Relaxed surfaces of W3TaTiCd (P4/nmm)

Miller indices refer to the conventional cell with roughly a = 3.2 Å, c = 20.5 Å. A slab's termination, or an adsorbate's site, needn't be the most stable one. Unless it was free, the lattice is the bulk crystal's, which may come from another functional.

A (001) slab (2 Cd, 2 Ta, 2 Ti and 6 W atoms), relaxed in r2SCAN:
12
Lattice="3.1971 0 0 0 3.1971 0 0 0 33.0404" pbc="T T F"
Cd 2.398 2.398 7.48
Ti 0.799 0.799 9.382
W 2.398 2.398 10.922
W 0.799 0.799 12.453
Ta 2.398 2.398 14.113
W 0.799 0.799 15.75
W 2.398 2.398 17.291
Ta 0.799 0.799 18.927
W 2.398 2.398 20.588
W 0.799 0.799 22.119
Ti 2.398 2.398 23.658
Cd 0.799 0.799 25.56

A (110) slab (10 Cd, 10 Ta, 10 Ti and 30 W atoms), relaxed in r2SCAN:
60
Lattice="4.5214 0 0 0 20.0832 0 0 0 23.9428" pbc="T T F"
Cd 0 9.022 7.333
Cd 2.261 11.061 7.333
Ta 0 2.337 7.419
Ta 2.261 17.746 7.419
W 2.261 0.743 7.52
Ti 2.261 6.93 7.476
Ti 0 13.153 7.476
W 0 19.34 7.52
W 2.261 4.002 7.56
W 0 5.403 7.555
W 2.261 14.68 7.555
W 0 16.081 7.56
Ti 0 7.108 9.611
Ti 2.261 12.976 9.611
W 0 0.774 9.708
Ta 2.261 2.388 9.714
W 0 4.024 9.725
W 2.261 5.575 9.721
Cd 2.261 9.059 9.667
Cd 0 11.025 9.667
W 0 14.508 9.721
W 2.261 16.06 9.725
Ta 0 17.696 9.714
W 2.261 19.309 9.708
W 2.261 0.775 11.971
Ta 0 2.394 11.971
W 2.261 4.064 11.971
W 0 5.624 11.971
Ti 2.261 7.121 11.971
Cd 0 9.025 11.971
Cd 2.261 11.058 11.971
Ti 0 12.963 11.971
W 2.261 14.459 11.971
W 0 16.02 11.971
Ta 2.261 17.69 11.971
W 0 19.309 11.971
W 0 0.774 14.234
Ta 2.261 2.388 14.229
W 0 4.024 14.218
W 2.261 5.575 14.222
W 0 14.508 14.222
W 2.261 16.06 14.218
Ta 0 17.696 14.229
W 2.261 19.309 14.234
Ti 0 7.108 14.332
Cd 2.261 9.059 14.276
Cd 0 11.025 14.276
Ti 2.261 12.976 14.332
W 2.261 0.743 16.423
W 2.261 4.002 16.383
W 0 5.403 16.388
W 2.261 14.68 16.388
W 0 16.081 16.383
W 0 19.34 16.423
Ta 0 2.337 16.524
Ti 2.261 6.93 16.467
Ti 0 13.153 16.467
Ta 2.261 17.746 16.524
Cd 0 9.022 16.609
Cd 2.261 11.061 16.609

A (103) slab (8 Cd, 8 Ta, 8 Ti and 24 W atoms), relaxed in r2SCAN:
48
Lattice="3.1971 0 0 0 22.256 0 0 0 26.9446" pbc="T T F"
W 0.799 12.946 7.634
Ti 2.398 10.872 8.076
W 2.398 17.923 8.358
Cd 0.799 8.287 8.53
Ta 0.799 15.835 8.772
Cd 2.398 5.651 9.132
W 0.799 0.699 9.153
W 2.398 13.568 9.519
Ta 2.398 20.816 9.608
Ti 0.799 3.198 9.926
W 0.799 11.416 10.215
W 0.799 18.616 10.289
Ti 2.398 9.252 10.863
W 2.398 16.478 11.009
W 2.398 1.357 11.125
Cd 0.799 6.815 11.424
Ta 0.799 14.28 11.679
W 0.799 21.531 11.833
Cd 2.398 4.391 12.242
W 2.398 12.046 12.304
Ta 2.398 19.323 12.472
W 0.799 9.93 12.999
W 0.799 17.118 13.107
Ti 0.799 2.029 13.236
Ti 2.398 7.827 13.709
W 2.398 14.994 13.838
W 2.398 22.182 13.946
Ta 0.799 12.789 14.473
W 0.799 20.066 14.64
Cd 0.799 5.464 14.703
W 2.398 10.581 15.111
Ta 2.398 17.832 15.266
Cd 2.398 3.041 15.52
W 0.799 8.499 15.82
W 0.799 15.633 15.936
Ti 0.799 0.604 16.082
W 2.398 13.496 16.656
W 2.398 20.696 16.729
Ti 2.398 6.658 17.019
Ta 0.799 11.296 17.337
W 0.799 18.544 17.426
Cd 0.799 4.204 17.813
W 2.398 9.156 17.791
Ta 2.398 16.277 18.172
Cd 2.398 1.569 18.414
W 0.799 14.189 18.587
Ti 0.799 21.24 18.868
W 2.398 19.166 19.31

A (112) slab (10 Cd, 10 Ta, 10 Ti and 30 W atoms), relaxed in r2SCAN:
60
Lattice="4.5214 0 0 0 20.5859 0 0 0 27.7063" pbc="T T F"
Cd 0 10.706 7.604
Ti 2.261 12.642 8.003
W 0 14.103 8.375
W 2.261 15.473 8.686
Ta 0 17.114 8.907
W 2.261 18.638 9.347
Cd 2.261 10.094 9.588
W 0 20.086 9.674
Ta 2.261 1.068 9.922
Ti 0 11.979 10.033
W 0 2.657 10.43
W 2.261 13.447 10.459
W 2.261 4.022 10.74
W 0 14.954 10.793
Ti 0 5.509 10.997
Ta 2.261 16.545 11.138
Cd 2.261 7.573 11.321
W 0 18.113 11.48
Cd 0 9.511 11.71
W 2.261 19.622 11.815
Ta 0 0.606 12.177
Ti 2.261 11.383 12.286
W 2.261 2.196 12.547
W 0 12.872 12.622
W 0 3.714 12.891
W 2.261 14.394 12.969
Ti 2.261 5.239 13.144
Ta 0 16.022 13.334
Cd 0 7.149 13.557
W 2.261 17.598 13.686
W 0 19.105 14.02
Cd 2.261 8.968 14.149
Ta 2.261 0.095 14.372
Ti 0 10.878 14.562
W 0 1.723 14.737
W 2.261 12.404 14.816
W 2.261 3.246 15.084
W 0 13.922 15.16
Ti 0 4.734 15.42
Ta 2.261 15.511 15.53
W 0 17.081 15.891
Cd 2.261 6.606 15.996
W 2.261 18.59 16.227
Cd 0 8.544 16.385
Ta 0 20.158 16.568
Ti 2.261 10.608 16.71
W 2.261 1.163 16.914
W 0 12.095 16.967
W 0 2.67 17.247
W 2.261 13.46 17.276
Ti 2.261 4.138 17.674
Ta 0 15.049 17.784
W 2.261 16.617 18.033
Cd 0 6.023 18.118
W 0 18.065 18.359
Ta 2.261 19.589 18.799
W 0 0.644 19.021
W 2.261 2.014 19.331
Ti 0 3.475 19.703
Cd 2.261 5.411 20.102

A (113) slab (10 Cd, 10 Ta, 10 Ti and 30 W atoms), relaxed in r2SCAN:
60
Lattice="4.5214 0 0 2.2607 21.1975 0 0 0 29.2715" pbc="T T F"
Cd 4.521 10.255 7.627
Ti 2.261 12.183 8.214
W 4.521 13.601 8.738
W 2.261 14.932 9.183
Cd 2.261 9.518 9.567
Ta 4.521 16.538 9.583
Ti 4.521 11.295 10.159
W 2.261 18.004 10.185
W 2.261 12.733 10.736
W 4.521 19.409 10.666
Ta 2.261 20.942 11.089
W 4.521 14.19 11.227
Cd 4.521 8.717 11.651
Ta 2.261 15.73 11.741
W 2.261 1.269 11.766
W 4.521 2.597 12.23
W 4.521 17.248 12.249
Ti 2.261 10.49 12.331
Ti 2.261 4.039 12.672
W 2.261 18.708 12.745
W 4.521 11.926 12.825
Cd 4.521 6.019 13.13
W 2.261 13.397 13.334
Ta 4.521 20.227 13.273
W 4.521 0.568 13.814
Cd 2.261 7.852 13.754
Ta 4.521 14.968 13.87
W 2.261 2.033 14.327
W 2.261 16.489 14.388
Ti 4.521 9.719 14.513
Ti 4.521 3.522 14.758
W 2.261 11.208 14.944
W 4.521 17.949 14.883
Ta 2.261 19.471 15.401
Cd 2.261 5.389 15.518
W 4.521 12.674 15.457
W 4.521 21.042 15.938
Ta 2.261 14.212 15.998
Cd 4.521 7.222 16.141
W 4.521 1.316 16.446
W 4.521 15.73 16.526
Ti 2.261 9.202 16.6
Ti 2.261 2.751 16.94
W 4.521 10.644 17.041
W 2.261 17.191 17.023
W 2.261 11.972 17.506
Ta 4.521 18.709 17.531
Cd 4.521 4.524 17.621
W 2.261 20.248 18.045
Ta 4.521 13.497 18.182
W 2.261 0.508 18.536
W 2.261 15.029 18.605
Ti 4.521 1.946 19.112
W 4.521 16.435 19.086
Cd 2.261 3.723 19.705
Ta 2.261 17.901 19.688
W 4.521 19.506 20.089
W 2.261 20.837 20.533
Ti 2.261 1.058 21.058
Cd 4.521 2.986 21.645

A (111) slab (10 Cd, 10 Ta, 10 Ti and 30 W atoms), relaxed in r2SCAN:
60
Lattice="4.5214 0 0 2.2607 20.2101 0 0 0 25.9153" pbc="T T F"
Cd 4.521 10.994 7.576
Ti 2.261 12.989 7.777
W 4.521 14.47 7.981
W 2.261 15.867 8.138
Ta 4.521 17.53 8.171
W 2.261 19.095 8.447
W 2.261 0.361 8.61
Ta 4.521 1.949 8.688
W 2.261 3.583 9.013
W 4.521 4.974 9.166
Ti 2.261 6.474 9.246
Cd 4.521 8.52 9.312
Cd 2.261 10.509 9.556
Ti 4.521 12.554 9.882
W 2.261 14.072 10.123
W 4.521 15.605 10.287
Ta 2.261 17.223 10.457
W 4.521 18.818 10.622
W 4.521 0.144 10.791
Ta 2.261 1.744 10.976
W 4.521 3.365 11.167
W 2.261 4.915 11.344
Ti 4.521 6.444 11.425
Cd 2.261 8.361 11.663
Cd 4.521 10.308 11.923
Ti 2.261 12.247 12.133
W 4.521 13.749 12.337
W 2.261 15.299 12.516
Ta 4.521 16.954 12.698
W 2.261 18.557 12.875
W 4.521 20.092 13.04
Ta 4.521 1.486 13.218
W 2.261 3.141 13.4
W 4.521 4.691 13.578
Ti 2.261 6.193 13.783
Cd 4.521 8.132 13.992
Cd 2.261 10.079 14.252
Ti 4.521 11.996 14.491
W 2.261 13.525 14.571
W 4.521 15.074 14.748
Ta 2.261 16.696 14.939
W 4.521 18.296 15.125
W 2.261 19.832 15.293
Ta 2.261 1.217 15.459
W 4.521 2.835 15.629
W 2.261 4.368 15.793
Ti 4.521 5.886 16.033
Cd 2.261 7.931 16.36
Cd 4.521 9.92 16.603
Ti 2.261 11.966 16.67
W 4.521 13.466 16.749
W 2.261 14.856 16.902
Ta 4.521 16.491 17.228
W 2.261 18.079 17.305
W 4.521 19.555 17.468
Ta 4.521 0.91 17.744
W 2.261 2.573 17.778
W 4.521 3.97 17.934
Ti 2.261 5.451 18.139
Cd 4.521 7.446 18.34

A (213) slab (16 Cd, 16 Ta, 16 Ti and 48 W atoms), relaxed in r2SCAN:
96
Lattice="7.149 0 0 -1.4298 20.5362 0 0 0 26.3307" pbc="T T F"
W 5.28 6.435 7.736
W 3.22 1.638 7.976
Ti 0.28 8.085 7.951
Ta 5.327 3.422 8.187
Cd 2.508 10.19 8.156
W -0.324 17.37 8.32
Cd 4.625 12.337 8.426
Ta 1.811 19.169 8.494
W 0.252 5.213 8.553
W 5.296 0.388 8.834
Ti -0.454 14.608 8.797
W 2.418 6.803 8.893
W 0.305 2.001 9.14
Ti 4.688 8.472 9.148
W 1.732 16.154 9.17
Cd -0.343 10.629 9.341
Ta 2.477 3.761 9.451
W 3.875 17.702 9.483
Cd 1.798 12.809 9.557
Ta -1.068 19.476 9.763
W 4.621 5.5 9.932
Ti 3.967 14.808 9.979
W 2.498 0.67 10.184
W -0.38 7.151 10.284
Ti 1.761 8.794 10.545
W -1.067 16.4 10.531
W 4.637 2.323 10.57
Ta 6.79 4.046 10.915
Cd 3.925 10.814 10.926
W 1.085 18.017 10.901
Cd 6.071 12.91 11.19
Ta 3.229 19.754 11.219
W 1.783 5.82 11.267
Ti 1.085 14.966 11.488
W 6.803 0.954 11.566
W 3.921 7.513 11.645
W 3.227 16.622 11.893
W 1.786 2.623 11.953
Ti 6.077 9.156 12.02
Ta 3.919 4.354 12.34
Cd 1.09 11.192 12.266
W 5.371 18.293 12.285
Cd 3.236 13.233 12.522
Ta 0.357 20.053 12.638
W 6.064 6.139 12.673
Ti 5.35 15.285 12.903
W 3.928 1.26 12.97
W 1.066 7.8 13.031
W 0.364 16.917 13.299
W 6.081 2.921 13.361
Ti 3.228 9.432 13.427
Ta 1.073 4.664 13.693
W 2.515 18.578 13.658
Cd 5.343 11.484 13.809
W 3.208 6.424 14.045
Ta 4.66 20.363 13.99
Cd 0.34 13.525 14.065
Ti 2.502 15.561 14.31
W 1.074 1.558 14.378
W 5.352 8.095 14.437
W 4.657 17.204 14.686
W 3.206 3.227 14.764
Ti 0.345 9.751 14.843
Ta 5.349 4.963 15.112
Cd 2.507 11.808 15.141
W -0.353 18.898 15.064
Ta 3.218 0.135 15.416
W 0.345 6.7 15.429
Cd 4.653 13.903 15.405
W 5.371 1.858 15.761
W 2.497 8.317 15.799
Ti -0.331 15.924 15.786
W 1.809 17.566 16.047
W 0.362 3.511 16.146
Ti 4.611 9.909 16.352
W 3.958 19.217 16.398
Ta 2.497 5.242 16.568
W 4.704 7.015 16.847
Cd -0.368 11.908 16.774
Ta 0.382 0.42 16.88
Cd 1.773 14.088 16.989
W 2.555 2.18 17.191
W -0.302 8.564 17.161
Ti 3.891 16.246 17.183
W -0.988 17.915 17.438
W 4.712 3.793 17.497
Ti 1.884 10.109 17.534
Ta -0.381 5.548 17.836
W 1.178 19.505 17.778
Cd 3.954 12.381 17.904
W 1.754 7.347 18.011
Ta 4.681 0.759 18.143
Cd 6.071 14.527 18.174
W 6.789 2.543 18.354
Ti 1.15 16.632 18.379
W 3.299 18.282 18.594
